Relaxed structures: Pm-3m SrHg(110) on F-43m SiGe(110)

1 cell of SrHg(110) on 1 of SiGe(110), with [001] along [1-10]; the film is strained by −1.0% and −1.0% in the plane and +0.8% along its normal. The learned potential PET-MAD placed the film on the substrate, for up to three pairs of terminations. DFT then relaxed up to 6 Å on each side of the interface, with the rest of the substrate held and the rest of the film rigid, and the same atoms of each slab alone.

The interface (12 Ge, 2 H, 5 Hg, 12 Si and 5 Sr atoms), relaxed in r2SCAN+rVV10:
36
Lattice="3.9106 0 0 0 5.5305 0 0 0 50.4" pbc="T T F"
H 0.014 0.519 7.095
H 1.962 3.64 7.065
Si 0.007 1.399 8.303
Ge 1.963 2.748 8.318
Ge 0.007 0.002 10.238
Si 1.961 4.153 10.237
Si 0.003 1.384 12.19
Ge 1.959 2.767 12.192
Ge 0 0 14.146
Si 1.955 4.148 14.146
Si 0 1.383 16.102
Ge 1.955 2.765 16.102
Ge 0 0 18.057
Si 1.955 4.148 18.057
Si 0 1.383 20.012
Ge 1.955 2.765 20.012
Ge 0 0 21.968
Si 1.955 4.148 21.968
Si 0 1.383 23.923
Ge 1.955 2.765 23.923
Ge 0.001 0.001 25.888
Si 1.956 4.156 25.868
Si 0.001 1.395 27.84
Ge 1.956 2.764 27.815
Ge 0 0.076 29.85
Si 1.956 4.174 29.753
Sr 0 2.733 31.789
Hg 1.955 5.491 32.297
Hg 1.956 2.835 34.816
Sr 0.001 0.048 34.898
Hg 1.956 0.034 37.598
Sr 0.001 2.799 37.598
Sr 0 0.032 40.363
Hg 1.956 2.802 40.466
Hg 1.948 0.031 43.056
Sr 3.908 2.797 43.252

The strained slab of Pm-3m SrHg(110) alone (5 Hg and 5 Sr atoms), relaxed in r2SCAN+rVV10:
10
Lattice="3.9106 0 0 0 5.5305 0 0 0 25.6" pbc="T T F"
Sr 3.91 2.764 7.19
Hg 1.955 -0.001 7.505
Hg 1.957 2.763 9.952
Sr 0.001 5.527 10.111
Sr 0.002 2.762 12.816
Hg 1.957 5.527 12.816
Sr 0.001 5.526 15.581
Hg 1.957 2.765 15.684
Hg 1.949 5.524 18.273
Sr 3.909 2.759 18.47
